Relaxed point defects in Sc2O3 (Ia-3)

Each is one defect in a periodic cell, named by the atoms that it adds and removes. Nearby atoms may have rearranged, and its site needn't be the most stable one. Unless it was free, the lattice is the bulk crystal's, which may come from another functional.

Ta in place of one Sc atom (O48Sc31Ta), loosely relaxed in HSE06:
80
Lattice="0 0 -9.8356 0 9.8356 0 9.8356 0 0" pbc="T T T"
Sc 4.898 0.022 -9.827
Sc 7.367 2.115 -9.835
Sc 4.905 4.909 -9.834
Sc 9.821 4.943 -9.821
Sc 7.409 7.023 -9.804
O 3.457 1.244 -8.882
O 6.282 3.611 -8.892
O 1.405 6.247 -8.891
O 8.494 8.549 -8.89
O 8.879 1.396 -8.562
O 0.925 3.538 -8.555
O 1.348 9.049 -8.578
O 5.841 6.313 -8.536
O 6.187 0.925 -8.438
O 3.612 3.949 -8.449
O 8.53 5.834 -8.445
O 3.897 8.46 -8.425
Sc 4.876 2.424 -7.733
Sc 0.173 7.496 -7.653
Sc 2.088 4.901 -7.386
Sc 7.034 4.896 -7.389
Sc 7.731 9.821 -7.384
Ta 2.718 9.584 -7.205
Sc 9.813 2.465 -7.046
Sc 4.972 7.318 -6.989
O 1.341 0.936 -6.397
O 8.521 3.94 -6.312
O 3.609 5.863 -6.326
O 6.23 8.878 -6.3
O 3.913 1.247 -6.236
O 5.812 3.472 -6.203
O 0.854 6.175 -6.223
O 8.86 8.427 -6.205
O 8.476 1.267 -5.873
O 1.387 3.578 -5.866
O 6.313 6.176 -5.85
O 3.645 8.549 -5.777
Sc 2.348 7.074 -5.06
Sc 0.06 9.746 -4.976
Sc 4.998 0.007 -4.874
Sc 2.468 2.109 -4.903
Sc 7.377 2.789 -4.925
Sc 4.894 4.918 -4.905
Sc 9.828 4.877 -4.909
Sc 7.399 7.709 -4.907
O 3.519 3.613 -3.983
O 8.442 6.186 -3.97
O 6.339 1.287 -3.949
O 1.409 8.54 -3.93
O 0.961 1.385 -3.677
O 8.873 3.503 -3.626
O 1.286 5.853 -3.559
O 3.992 6.303 -3.629
O 5.885 8.439 -3.607
O 3.654 0.94 -3.523
O 6.2 3.972 -3.528
O 8.564 8.877 -3.532
Sc 4.921 2.467 -2.795
Sc 0.005 7.356 -2.811
Sc 2.116 0.004 -2.47
Sc 2.803 4.938 -2.484
Sc 7.718 4.912 -2.451
Sc 7.041 9.814 -2.439
Sc 0.002 2.47 -2.129
Sc 4.922 7.357 -2.108
O 8.531 0.961 -1.412
O 1.284 3.994 -1.401
O 6.21 5.849 -1.373
O 3.631 8.892 -1.367
O 5.837 1.381 -1.274
O 3.973 3.529 -1.294
O 8.892 6.311 -1.29
O 0.934 8.437 -1.301
O 1.377 1.305 -0.992
O 8.441 3.628 -0.936
O 3.525 6.213 -0.941
O 6.303 8.545 -0.903
Sc 9.809 0.018 -0.053
Sc 2.442 7.727 -0.051
Sc 2.44 2.797 -0.008

Ta in place of one Sc atom (O48Sc31Ta, charge -1, atomic moments summing to 0.7 μB), relaxed in HSE06:
80
Lattice="0 0 -9.8356 0 9.8356 0 9.8356 0 0" pbc="T T T"
Sc 4.895 0.015 -9.809
Sc 4.907 4.911 -9.831
Sc 9.821 4.94 -9.822
Sc 7.406 7.02 -9.802
O 3.529 1.308 -8.961
O 6.281 3.608 -8.895
O 1.398 6.242 -8.899
O 8.491 8.545 -8.892
O 8.88 1.396 -8.568
O 0.926 3.54 -8.554
O 1.333 9.05 -8.564
O 5.845 6.304 -8.535
O 3.944 8.447 -8.467
O 6.2 0.928 -8.437
O 3.61 3.969 -8.447
O 8.524 5.818 -8.45
Sc 4.864 2.407 -7.738
Sc 0.171 7.487 -7.638
Sc 2.082 4.904 -7.382
Sc 7.022 4.897 -7.384
Sc 7.729 9.821 -7.38
Ta 2.635 9.514 -7.161
Sc 9.809 2.466 -7.042
Sc 4.94 7.336 -6.997
O 1.297 1.013 -6.384
O 8.514 3.949 -6.302
O 3.601 5.851 -6.321
O 6.228 8.882 -6.308
O 3.914 1.246 -6.237
O 5.811 3.475 -6.203
O 0.833 6.166 -6.226
O 8.839 8.413 -6.211
O 8.458 1.266 -5.884
O 1.385 3.602 -5.853
O 6.305 6.181 -5.852
O 3.679 8.523 -5.711
Sc 2.334 7.097 -5.08
Sc 0.127 9.721 -5.032
Sc 4.985 0.016 -4.896
Sc 2.464 2.111 -4.915
Sc 7.375 2.783 -4.93
Sc 4.891 4.924 -4.907
Sc 9.826 4.878 -4.902
Sc 7.393 7.714 -4.905
O 3.521 3.617 -3.986
O 8.434 6.183 -3.963
O 6.341 1.29 -3.947
O 1.415 8.528 -3.888
O 0.972 1.379 -3.669
O 8.871 3.496 -3.625
O 1.281 5.853 -3.557
O 4.004 6.293 -3.617
O 5.888 8.442 -3.607
O 3.655 0.949 -3.518
O 6.201 3.973 -3.528
O 8.567 8.868 -3.533
Sc 4.924 2.463 -2.795
Sc 0.004 7.366 -2.805
Sc 2.12 0.004 -2.462
Sc 2.806 4.944 -2.491
Sc 7.717 4.908 -2.452
Sc 7.047 9.811 -2.451
Sc 0.009 2.461 -2.133
Sc 4.925 7.363 -2.111
O 8.537 0.957 -1.414
O 1.283 3.993 -1.41
O 6.211 5.846 -1.373
O 3.634 8.888 -1.372
O 5.853 1.383 -1.281
O 3.978 3.542 -1.301
O 8.891 6.308 -1.287
O 0.937 8.436 -1.281
O 1.376 1.305 -0.981
O 8.442 3.624 -0.939
O 3.526 6.214 -0.937
O 6.317 8.539 -0.915
Sc 9.803 0.017 -0.054
Sc 7.364 2.112 -0.002
Sc 2.453 2.805 -0.009
Sc 2.464 7.728 -0.027

Ta in place of one Sc atom (O48Sc31Ta, charge -2, atomic moments summing to 1.4 μB), loosely relaxed in HSE06:
80
Lattice="0 0 -9.8356 0 9.8356 0 9.8356 0 0" pbc="T T T"
Sc 4.889 0.016 -9.795
Sc 4.904 4.925 -9.833
Sc 9.823 4.955 -9.828
Sc 7.404 7.029 -9.8
Sc 2.467 7.756 -9.828
O 3.552 1.342 -8.983
O 6.285 3.621 -8.905
O 1.394 6.25 -8.9
O 8.483 8.558 -8.894
O 8.864 1.421 -8.585
O 0.924 3.559 -8.569
O 1.321 9.043 -8.561
O 3.607 3.988 -8.453
O 8.52 5.821 -8.457
O 5.849 6.31 -8.54
O 3.961 8.45 -8.476
O 6.203 0.941 -8.443
Sc 4.866 2.415 -7.745
Sc 0.175 7.511 -7.632
Sc 7.732 0.008 -7.38
Sc 2.079 4.916 -7.378
Sc 7.011 4.917 -7.383
Sc 9.786 2.503 -7.062
Ta 2.615 9.529 -7.067
Sc 4.934 7.372 -6.997
O 1.251 1.098 -6.483
O 8.5 3.987 -6.291
O 3.602 5.843 -6.325
O 6.24 8.905 -6.312
O 3.953 1.302 -6.231
O 5.817 3.498 -6.211
O 0.826 6.179 -6.227
O 8.838 8.431 -6.215
O 8.443 1.29 -5.898
O 1.381 3.631 -5.859
O 6.304 6.2 -5.85
O 3.743 8.455 -5.651
Sc 2.34 7.109 -5.076
Sc 0.184 9.728 -5.069
Sc 2.458 2.078 -4.962
Sc 4.975 0.022 -4.908
Sc 7.373 2.794 -4.936
Sc 4.884 4.929 -4.916
Sc 9.833 4.889 -4.902
Sc 7.397 7.735 -4.906
O 3.518 3.616 -3.992
O 8.433 6.194 -3.962
O 6.344 1.299 -3.949
O 1.414 8.511 -3.86
O 0.968 1.373 -3.678
O 8.871 3.503 -3.627
O 4.012 6.287 -3.606
O 5.897 8.45 -3.601
O 3.662 0.947 -3.507
O 6.201 3.981 -3.53
O 1.277 5.853 -3.55
O 8.571 8.875 -3.535
Sc 4.915 2.463 -2.807
Sc 0.003 7.382 -2.801
Sc 2.12 0.006 -2.469
Sc 2.809 4.945 -2.498
Sc 7.716 4.917 -2.457
Sc 7.05 9.819 -2.457
Sc 0.012 2.459 -2.143
Sc 4.92 7.375 -2.109
O 8.543 0.965 -1.42
O 1.282 3.998 -1.416
O 6.211 5.855 -1.377
O 3.633 8.897 -1.369
O 5.854 1.389 -1.288
O 3.981 3.551 -1.307
O 8.885 6.317 -1.287
O 0.933 8.446 -1.276
O 1.381 1.315 -0.984
O 8.443 3.633 -0.949
O 3.524 6.223 -0.933
O 6.318 8.545 -0.915
Sc 9.82 0.022 -0.037
Sc 7.36 2.119 -0.015
Sc 2.457 2.818 -0.012

Ta in place of one Sc atom (O48Sc31Ta, charge -3, atomic moments summing to 0.7 μB), loosely relaxed in HSE06:
80
Lattice="0 0 -9.8356 0 9.8356 0 9.8356 0 0" pbc="T T T"
Sc 4.903 0.038 -9.818
Sc 4.903 4.919 -9.832
Sc 9.8 4.943 -9.822
Sc 7.396 7.02 -9.786
Sc 2.498 7.755 -9.724
O 3.593 1.395 -9.045
O 1.329 6.225 -8.966
O 6.282 3.615 -8.902
O 8.491 8.543 -8.893
O 8.87 1.41 -8.588
O 0.918 3.551 -8.566
O 1.323 9.097 -8.559
O 3.599 4.006 -8.457
O 8.481 5.79 -8.464
O 5.815 6.3 -8.534
O 4.072 8.566 -8.483
O 6.22 0.952 -8.443
Sc 4.858 2.406 -7.754
Sc 0.233 7.526 -7.605
Sc 6.993 4.914 -7.371
Sc 2.074 4.952 -7.389
Sc 7.727 9.821 -7.379
Sc 9.803 2.478 -7.059
Ta 2.6 9.45 -7.056
Sc 4.837 7.356 -7.001
O 1.271 1.07 -6.48
O 3.945 1.254 -6.253
O 8.495 3.963 -6.297
O 3.598 5.74 -6.253
O 6.229 8.892 -6.313
O 5.813 3.473 -6.202
O 0.78 6.15 -6.23
O 8.824 8.413 -6.212
O 8.445 1.274 -5.903
O 1.38 3.612 -5.861
O 6.289 6.187 -5.844
O 3.743 8.439 -5.586
Sc 2.309 7.111 -5.122
Sc 0.201 9.698 -5.076
Sc 2.462 2.057 -4.966
Sc 4.984 0.007 -4.913
Sc 7.375 2.775 -4.942
Sc 4.884 4.921 -4.894
Sc 9.831 4.863 -4.9
Sc 7.386 7.715 -4.917
O 6.349 1.283 -3.954
O 3.512 3.597 -3.977
O 8.426 6.172 -3.962
O 1.409 8.488 -3.836
O 0.976 1.359 -3.678
O 8.871 3.479 -3.631
O 1.272 5.831 -3.556
O 4.026 6.267 -3.568
O 5.9 8.438 -3.596
O 3.668 0.934 -3.506
O 6.209 3.954 -3.519
O 8.569 8.849 -3.528
Sc 4.915 2.454 -2.807
Sc 0.008 7.367 -2.789
Sc 2.808 4.948 -2.491
Sc 7.712 4.905 -2.458
Sc 2.125 9.812 -2.456
Sc 7.061 9.805 -2.466
Sc 0.018 2.442 -2.148
Sc 4.914 7.374 -2.095
O 8.551 0.952 -1.426
O 1.272 3.987 -1.424
O 6.21 5.847 -1.374
O 3.639 8.892 -1.362
O 5.885 1.403 -1.305
O 3.979 3.553 -1.313
O 8.866 6.306 -1.286
O 0.94 8.429 -1.258
O 1.384 1.308 -0.988
O 8.434 3.616 -0.963
O 3.529 6.225 -0.899
O 6.333 8.545 -0.921
Sc 9.823 0.004 -0.046
Sc 7.369 2.114 -0.012
Sc 2.449 2.829 -0.015

Ta in place of one Sc atom (O48Sc31Ta, charge -4), relaxed in HSE06:
80
Lattice="0 0 -9.8356 0 9.8356 0 9.8356 0 0" pbc="T T T"
Sc 4.906 0.046 -9.82
Sc 4.898 4.933 -9.834
Sc 9.798 4.958 -9.828
Sc 7.398 7.03 -9.783
Sc 2.504 7.781 -9.689
O 3.611 1.419 -9.068
O 1.317 6.242 -8.97
O 6.279 3.628 -8.908
O 8.494 8.551 -8.89
O 8.854 1.437 -8.608
O 0.914 3.573 -8.585
O 1.331 9.127 -8.552
O 6.227 0.966 -8.451
O 3.595 4.021 -8.461
O 8.465 5.779 -8.481
O 5.815 6.309 -8.538
O 4.09 8.6 -8.465
Sc 4.864 2.414 -7.768
Sc 0.261 7.568 -7.587
Sc 7.735 0.006 -7.372
Sc 6.983 4.928 -7.369
Sc 2.068 4.967 -7.393
Sc 9.784 2.514 -7.08
Sc 4.842 7.376 -7.001
Ta 2.583 9.478 -6.983
O 1.244 1.115 -6.605
O 3.978 1.261 -6.281
O 8.478 3.997 -6.286
O 3.601 5.736 -6.255
O 6.239 8.917 -6.305
O 5.812 3.486 -6.208
O 0.779 6.167 -6.226
O 8.834 8.432 -6.208
O 8.438 1.305 -5.919
O 1.371 3.633 -5.879
O 6.29 6.204 -5.842
O 3.775 8.395 -5.57
Sc 2.313 7.107 -5.111
Sc 0.294 9.708 -5.102
Sc 2.442 2 -5.01
Sc 4.949 0.015 -4.903
Sc 7.373 2.782 -4.946
Sc -0.001 4.867 -4.901
Sc 4.879 4.921 -4.895
Sc 7.393 7.738 -4.915
O 6.348 1.291 -3.96
O 3.516 3.599 -3.977
O 8.425 6.181 -3.961
O 1.413 8.447 -3.808
O 0.956 1.365 -3.671
O 8.867 3.488 -3.633
O 1.269 5.817 -3.552
O 4.027 6.267 -3.564
O 5.9 8.445 -3.59
O 3.69 0.941 -3.464
O 6.214 3.966 -3.525
O 8.566 8.849 -3.514
Sc 4.91 2.465 -2.813
Sc 0.001 7.377 -2.784
Sc 2.811 4.945 -2.499
Sc 7.71 4.916 -2.465
Sc 2.127 9.82 -2.476
Sc 7.063 9.814 -2.472
Sc 0.019 2.446 -2.153
Sc 4.908 7.385 -2.092
O 8.55 0.966 -1.431
O 1.274 3.995 -1.428
O 6.208 5.858 -1.376
O 3.637 8.897 -1.355
O 5.891 1.412 -1.312
O 3.98 3.566 -1.313
O 8.858 6.315 -1.286
O 0.931 8.443 -1.25
O 1.388 1.32 -0.993
O 8.431 3.63 -0.975
O 3.529 6.236 -0.892
O 6.334 8.551 -0.922
Sc 9.83 0.017 -0.041
Sc 7.365 2.129 -0.024
Sc 2.447 2.841 -0.02
